Relaxed structures: P63/mmc Hf(10-10) on P21/m HfS3(001)

7 cells of Hf(10-10) on 6 of HfS3(001), with [0001] along [100]; the film is strained by +1.5% and −3.3% in the plane and +1.0% along its normal. The learned potential PET-MAD placed the film on the substrate, for up to three pairs of terminations. DFT then relaxed up to 6 Å on each side of the interface, with the rest of the substrate held and the rest of the film rigid, and the same atoms of each slab alone.

The interface (Hf106S108), relaxed in r2SCAN+rVV10:
214
Lattice="0 5.0957 0 -21.5453 0 0 0 0 51.2" pbc="T T F"
S -20.652 1.917 6.595
S -17.061 1.917 6.595
S -13.471 1.917 6.595
S -9.88 1.917 6.595
S -6.289 1.917 6.595
S -2.698 1.917 6.595
S -20.646 4.937 6.586
S -17.055 4.937 6.586
S -13.464 4.937 6.586
S -9.873 4.937 6.586
S -6.282 4.937 6.586
S -2.692 4.937 6.586
Hf -18.854 0.877 8.145
Hf -15.263 0.877 8.145
Hf -11.672 0.877 8.145
Hf -8.081 0.877 8.145
Hf -4.49 0.877 8.145
Hf -0.899 0.877 8.145
S -18.853 3.425 9.045
S -15.262 3.425 9.045
S -11.671 3.425 9.045
S -8.081 3.425 9.045
S -4.49 3.425 9.045
S -0.899 3.425 9.045
S -20.649 0.874 9.993
S -17.058 0.874 9.993
S -13.467 0.874 9.993
S -9.876 0.874 9.993
S -6.285 0.874 9.993
S -2.694 0.874 9.993
Hf -20.647 3.424 10.89
Hf -17.057 3.424 10.89
Hf -13.466 3.424 10.89
Hf -9.875 3.424 10.89
Hf -6.284 3.424 10.89
Hf -2.693 3.424 10.89
S -18.852 2.38 12.435
S -15.261 2.38 12.435
S -11.67 2.38 12.435
S -8.079 2.38 12.435
S -4.489 2.38 12.435
S -0.898 2.38 12.435
S -18.852 4.452 12.451
S -15.261 4.452 12.451
S -11.67 4.452 12.451
S -8.079 4.452 12.451
S -4.489 4.452 12.451
S -0.898 4.452 12.451
S -20.647 1.025 15.493
S -17.057 1.025 15.493
S -13.466 1.025 15.493
S -9.875 1.025 15.493
S -6.284 1.025 15.493
S -2.693 1.025 15.493
S -20.647 3.098 15.509
S -17.057 3.098 15.509
S -13.466 3.098 15.509
S -9.875 3.098 15.509
S -6.284 3.098 15.509
S -2.693 3.098 15.509
Hf -18.852 2.054 17.054
Hf -15.261 2.054 17.054
Hf -11.67 2.054 17.054
Hf -8.079 2.054 17.054
Hf -4.489 2.054 17.054
Hf -0.898 2.054 17.054
S -18.852 4.603 17.955
S -15.261 4.603 17.955
S -11.67 4.603 17.955
S -8.079 4.603 17.955
S -4.489 4.603 17.955
S -0.898 4.603 17.955
S -20.647 2.053 18.907
S -17.057 2.053 18.907
S -13.466 2.053 18.907
S -9.875 2.053 18.907
S -6.284 2.053 18.907
S -2.693 2.053 18.907
Hf -20.647 4.602 19.809
Hf -17.057 4.602 19.809
Hf -13.466 4.602 19.809
Hf -9.875 4.602 19.809
Hf -6.284 4.602 19.809
Hf -2.693 4.602 19.809
S -18.852 0.535 21.369
S -15.261 0.535 21.369
S -11.67 0.535 21.369
S -8.079 0.535 21.369
S -4.489 0.535 21.369
S -0.898 0.535 21.369
S -18.852 3.558 21.354
S -15.261 3.558 21.354
S -11.67 3.558 21.354
S -8.079 3.558 21.354
S -4.489 3.558 21.354
S -0.898 3.558 21.354
S -20.647 2.203 24.412
S -17.057 2.203 24.412
S -13.466 2.203 24.412
S -9.875 2.203 24.412
S -6.284 2.203 24.412
S -2.693 2.203 24.412
S -20.647 4.276 24.427
S -17.057 4.276 24.427
S -13.466 4.276 24.427
S -9.875 4.276 24.427
S -6.284 4.276 24.427
S -2.693 4.276 24.427
Hf -18.852 3.232 25.973
Hf -15.261 3.232 25.973
Hf -11.67 3.232 25.973
Hf -8.079 3.232 25.973
Hf -4.489 3.232 25.973
Hf -0.898 3.232 25.973
S -19.029 0.686 26.816
S -15.28 0.686 26.752
S -11.656 0.686 26.754
S -7.901 0.686 26.819
S -4.391 0.686 26.828
S -0.993 0.686 26.827
S -20.646 3.233 27.901
S -17.081 3.234 27.927
S -13.467 3.234 27.943
S -9.852 3.234 27.927
S -6.284 3.233 27.902
S -2.692 3.233 27.859
Hf -17.148 0.688 28.458
Hf -9.786 0.688 28.457
Hf -13.472 0.687 28.567
Hf -20.896 0.687 28.697
Hf -6.029 0.687 28.701
Hf -2.692 0.686 28.783
S -15.396 0.686 30.143
S -11.547 0.686 30.135
S -18.995 0.686 30.237
S -7.936 0.686 30.234
S -4.435 1.966 30.419
S -0.938 1.966 30.416
S -4.435 4.502 30.419
S -0.938 4.503 30.416
S -18.286 3.234 31.945
S -15.03 3.234 31.922
S -11.85 3.234 31.923
Hf -2.682 0.687 31.951
S -8.597 3.234 31.953
Hf -21.016 0.686 32.214
Hf -5.883 0.687 32.228
Hf -18.067 0.686 32.615
Hf -14.975 0.686 32.608
Hf -11.908 0.686 32.608
Hf -8.822 0.686 32.627
Hf -4.122 3.235 32.931
Hf -1.227 3.234 32.915
Hf -19.983 3.235 33.735
Hf -6.908 3.234 33.747
Hf -16.633 3.234 33.8
Hf -13.443 3.234 33.827
Hf -10.254 3.234 33.805
Hf -4.288 0.687 34.866
Hf -1.062 0.687 34.858
Hf -19.606 0.687 35.313
Hf -13.445 0.686 35.329
Hf -7.286 0.687 35.32
Hf -16.521 0.686 35.357
Hf -10.371 0.686 35.363
Hf -2.674 3.234 36.113
Hf -21.221 3.234 36.414
Hf -18.134 3.234 36.391
Hf -15.007 3.234 36.441
Hf -11.886 3.234 36.442
Hf -8.758 3.234 36.395
Hf -5.672 3.234 36.42
Hf -21.139 0.686 38.127
Hf -18.061 0.686 38.127
Hf -14.984 0.686 38.127
Hf -11.906 0.686 38.127
Hf -8.828 0.686 38.127
Hf -5.75 0.686 38.127
Hf -2.672 0.686 38.127
Hf -19.602 3.234 39.127
Hf -16.524 3.234 39.127
Hf -13.446 3.234 39.127
Hf -10.368 3.234 39.127
Hf -7.29 3.234 39.127
Hf -4.212 3.234 39.127
Hf -1.134 3.234 39.127
Hf -19.604 0.688 40.901
Hf -16.526 0.688 40.901
Hf -13.448 0.688 40.901
Hf -10.37 0.688 40.901
Hf -7.292 0.688 40.901
Hf -4.214 0.688 40.901
Hf -1.137 0.688 40.901
Hf -21.145 3.24 41.929
Hf -18.067 3.24 41.929
Hf -14.989 3.24 41.929
Hf -11.912 3.24 41.929
Hf -8.834 3.24 41.929
Hf -5.756 3.24 41.929
Hf -2.678 3.24 41.929
Hf -21.149 0.688 43.666
Hf -18.071 0.688 43.666
Hf -14.993 0.688 43.666
Hf -11.915 0.688 43.666
Hf -8.837 0.688 43.666
Hf -5.759 0.688 43.666
Hf -2.682 0.688 43.666
Hf -19.613 3.24 44.611
Hf -16.535 3.24 44.611
Hf -13.457 3.24 44.611
Hf -10.379 3.24 44.611
Hf -7.301 3.24 44.611
Hf -4.223 3.24 44.611
Hf -1.145 3.24 44.611

The strained slab of P63/mmc Hf(10-10) alone (Hf70), relaxed in r2SCAN+rVV10:
70
Lattice="0 5.0957 0 -21.5453 0 0 0 0 25.6" pbc="T T F"
Hf -21.141 0.687 6.845
Hf -18.063 0.688 6.844
Hf -14.986 0.689 6.845
Hf -11.907 0.688 6.845
Hf -8.831 0.685 6.844
Hf -5.751 0.686 6.845
Hf -2.675 0.688 6.845
Hf -19.603 3.232 7.777
Hf -16.525 3.232 7.776
Hf -13.447 3.231 7.777
Hf -10.369 3.233 7.777
Hf -7.292 3.234 7.777
Hf -4.214 3.232 7.777
Hf -1.136 3.233 7.777
Hf -19.602 0.684 9.502
Hf -16.524 0.685 9.502
Hf -13.446 0.683 9.502
Hf -10.368 0.685 9.502
Hf -7.29 0.686 9.501
Hf -4.213 0.684 9.502
Hf -1.135 0.685 9.501
Hf -21.142 3.232 10.527
Hf -18.064 3.232 10.527
Hf -14.986 3.231 10.526
Hf -11.908 3.232 10.526
Hf -8.83 3.233 10.527
Hf -5.752 3.232 10.526
Hf -2.674 3.232 10.527
Hf -21.138 0.682 12.305
Hf -18.061 0.682 12.305
Hf -14.983 0.682 12.305
Hf -11.905 0.682 12.305
Hf -8.827 0.682 12.305
Hf -5.749 0.682 12.305
Hf -2.671 0.682 12.305
Hf -19.601 3.231 13.304
Hf -16.523 3.231 13.304
Hf -13.445 3.231 13.304
Hf -10.367 3.231 13.304
Hf -7.289 3.231 13.304
Hf -4.211 3.231 13.304
Hf -1.133 3.231 13.304
Hf -19.603 0.684 15.079
Hf -16.525 0.684 15.079
Hf -13.447 0.684 15.079
Hf -10.369 0.684 15.079
Hf -7.291 0.684 15.079
Hf -4.213 0.684 15.079
Hf -1.136 0.684 15.079
Hf -21.144 3.236 16.107
Hf -18.066 3.236 16.107
Hf -14.988 3.236 16.107
Hf -11.911 3.236 16.107
Hf -8.833 3.236 16.107
Hf -5.755 3.236 16.107
Hf -2.677 3.236 16.107
Hf -21.148 0.684 17.844
Hf -18.07 0.684 17.844
Hf -14.992 0.684 17.844
Hf -11.914 0.684 17.844
Hf -8.836 0.684 17.844
Hf -5.758 0.684 17.844
Hf -2.681 0.684 17.844
Hf -19.612 3.237 18.789
Hf -16.534 3.237 18.789
Hf -13.456 3.237 18.789
Hf -10.378 3.237 18.789
Hf -7.3 3.237 18.789
Hf -4.222 3.237 18.789
Hf -1.144 3.237 18.789
